Relaxed point defects in Ba2Bi2O5 (P21/c)

Each is one defect in a periodic cell, named by the atoms that it adds and removes. Nearby atoms may have rearranged, and its site needn't be the most stable one. Unless it was free, the lattice is the bulk crystal's, which may come from another functional.

One interstitial Zn atom (Ba12Bi12O30Zn, charge +2), loosely relaxed in r2SCAN:
55
Lattice="1.0892 7.5433 -6.0702 8.5047 0 -6.098 -6.3262 -7.5433 -6.0423" pbc="T T T"
O 3.238 -0.063 -18.143
Bi 3.329 -0.978 -13.784
Ba 5.175 3.168 -13.796
O 0.217 -3.09 -13.713
Ba -0.299 -0.522 -13.652
O 4.632 0.622 -13.586
Bi 1.563 -4.655 -13.547
O 4.374 -2.152 -12.372
O -2.86 -1.971 -12.393
O 2.073 -0.122 -12.161
O -0.037 -5.491 -11.982
O -0.276 1.928 -11.974
Ba -2.796 0.604 -11.07
Ba 4.771 0.457 -10.833
Bi 2.822 -2.856 -10.74
Bi 2.985 4.499 -10.657
Ba -0.772 -3.206 -10.631
Bi 0.993 -6.604 -10.516
O 4.011 -4.536 -10.524
O -0.46 -0.64 -10.462
Bi 0.906 0.915 -10.545
O 4.33 2.983 -10.476
Ba 6.606 4.404 -10.538
O 6.963 6.994 -10.501
O 4.052 -1.82 -9.373
O -3.414 -1.827 -9.307
O 3.984 5.776 -9.328
O -0.849 -5.378 -8.853
O 1.548 -3.503 -8.887
O 6.811 1.673 -8.892
O -0.701 1.888 -8.939
O 1.73 3.856 -8.921
Ba -3.238 -4.333 -7.87
Ba -1.55 -0.418 -7.942
Bi 2.348 6.535 -7.853
Bi 2.413 -0.994 -7.809
O -3.82 -6.866 -7.735
Ba 4.185 3.116 -7.689
O 3.745 0.587 -7.517
O -0.945 4.423 -7.468
Bi 0.387 -4.604 -7.379
Ba 6.111 -0.579 -7.436
Bi 0.394 2.852 -7.421
O -0.813 -2.851 -6.915
O 3.379 -2.129 -6.284
O 1.064 -0.118 -6.162
O -1.35 1.955 -5.838
Zn -0.065 -1.565 -5.719
Ba 3.48 0.547 -4.784
Bi 1.852 4.721 -4.799
O 3.178 3.124 -4.726
O -1.278 -0.764 -4.442
Ba -2.144 -3.325 -4.297
Bi -0.16 1.156 -4.326
O 0.487 3.498 -3.325

One interstitial Zn atom (Ba12Bi12O30Zn), loosely relaxed in r2SCAN:
55
Lattice="1.0892 7.5433 -6.0702 8.5047 0 -6.098 -6.3262 -7.5433 -6.0423" pbc="T T T"
O 2.707 -3.622 -15.122
Bi 3.527 -0.873 -13.917
O 4.851 0.725 -13.799
Ba 5.333 3.274 -13.684
Bi 1.409 -4.69 -13.58
O 0.115 -3.076 -13.628
Ba -0.32 -0.546 -13.447
O 4.629 -1.899 -12.432
O 2.344 -0.094 -12.042
O -0.243 1.963 -11.874
Zn 3.1 -1.633 -11.065
Ba 4.851 0.803 -10.884
Bi 2.893 4.821 -10.868
O 6.857 6.824 -10.841
Ba -2.735 0.553 -10.7
O 4.244 3.249 -10.74
Bi 2.413 -4.02 -10.633
O -0.381 -0.668 -10.585
Bi 0.874 -6.799 -10.49
Ba -0.942 -3.2 -10.455
Ba 6.604 4.388 -10.457
Bi 0.909 0.97 -10.403
O 4.418 -4.466 -10.28
O 4.054 -1.302 -9.387
O 3.944 5.86 -9.359
O -3.416 -1.759 -9.343
O 1.625 3.713 -9.274
O 6.604 1.842 -8.98
O -0.667 -5.792 -8.852
O -0.585 1.707 -8.822
O 1.771 -3.623 -8.634
Bi 2.433 -0.888 -7.892
Ba 4.093 3.254 -7.883
Ba -3.367 -4.317 -7.734
O -0.853 4.503 -7.684
Bi 2.318 6.644 -7.714
O -0.995 -3.147 -7.584
O -3.779 -6.861 -7.457
Ba 5.975 -0.5 -7.533
O 3.591 0.807 -7.511
Bi 0.494 2.937 -7.494
Ba -1.282 -0.577 -7.419
Bi 0.315 -4.731 -7.316
O 3.449 -1.928 -6.363
O 3.419 5.471 -6.326
O 1.075 0.01 -6.057
O 1.097 7.417 -6.011
O 6.163 1.972 -5.875
O -1.171 2.111 -5.861
Ba 3.533 0.594 -4.81
Bi 1.767 4.702 -4.716
O -1.41 -0.59 -4.575
Bi -0.051 0.963 -4.471
O 3.077 3.116 -4.469
Ba -1.954 -3.091 -4.399

One interstitial Zn atom (Ba12Bi12O30Zn, charge +1, atomic moments summing to 0.7 μB), loosely relaxed in r2SCAN:
55
Lattice="1.0892 7.5433 -6.0702 8.5047 0 -6.098 -6.3262 -7.5433 -6.0423" pbc="T T T"
O 3.21 -0.079 -18.066
Bi 3.357 -0.976 -13.8
Ba 5.163 3.169 -13.801
O 0.239 -3.07 -13.644
Ba -0.289 -0.502 -13.649
O 4.667 0.615 -13.614
Bi 1.583 -4.636 -13.509
O 4.404 -2.148 -12.386
O -2.832 -1.984 -12.397
O 2.101 -0.101 -12.179
O -0.025 -5.489 -11.988
O -0.294 1.923 -11.997
Ba -2.804 0.578 -11.087
Ba 4.742 0.474 -10.872
Bi 2.824 -2.85 -10.753
Ba -0.803 -3.203 -10.655
Bi 2.908 4.338 -10.683
Bi 0.907 0.94 -10.561
Bi 0.963 -6.6 -10.491
O 4.024 -4.531 -10.538
O -0.443 -0.636 -10.494
Ba 6.58 4.427 -10.506
O 6.912 7.016 -10.45
O 4.437 2.957 -10.335
O 4.066 -1.823 -9.386
O -3.386 -1.845 -9.34
O 4.006 5.655 -9.313
O -0.93 -5.314 -8.878
O 1.544 -3.493 -8.939
O 6.846 1.703 -8.871
O -0.696 1.892 -8.949
O 1.763 3.838 -8.809
Bi 2.411 6.424 -7.956
Ba -3.246 -4.352 -7.898
Ba -1.496 -0.437 -7.915
O -3.824 -6.909 -7.798
Bi 2.409 -0.998 -7.831
Ba 4.212 3.082 -7.678
Ba 6.166 -0.572 -7.455
O 3.783 0.54 -7.482
O -0.973 4.421 -7.491
Bi 0.371 -4.59 -7.4
Bi 0.37 2.838 -7.389
O -0.739 -2.81 -6.855
O 3.289 -2.167 -6.277
O 0.947 0.007 -6.346
O -1.418 1.992 -5.813
Zn 0.039 -1.494 -5.585
Ba 3.42 0.503 -4.781
O 3.132 3.094 -4.764
Bi 1.848 4.727 -4.828
O -1.328 -0.69 -4.432
Ba -2.119 -3.308 -4.322
Bi -0.188 1.201 -4.327
O 0.498 3.572 -3.269
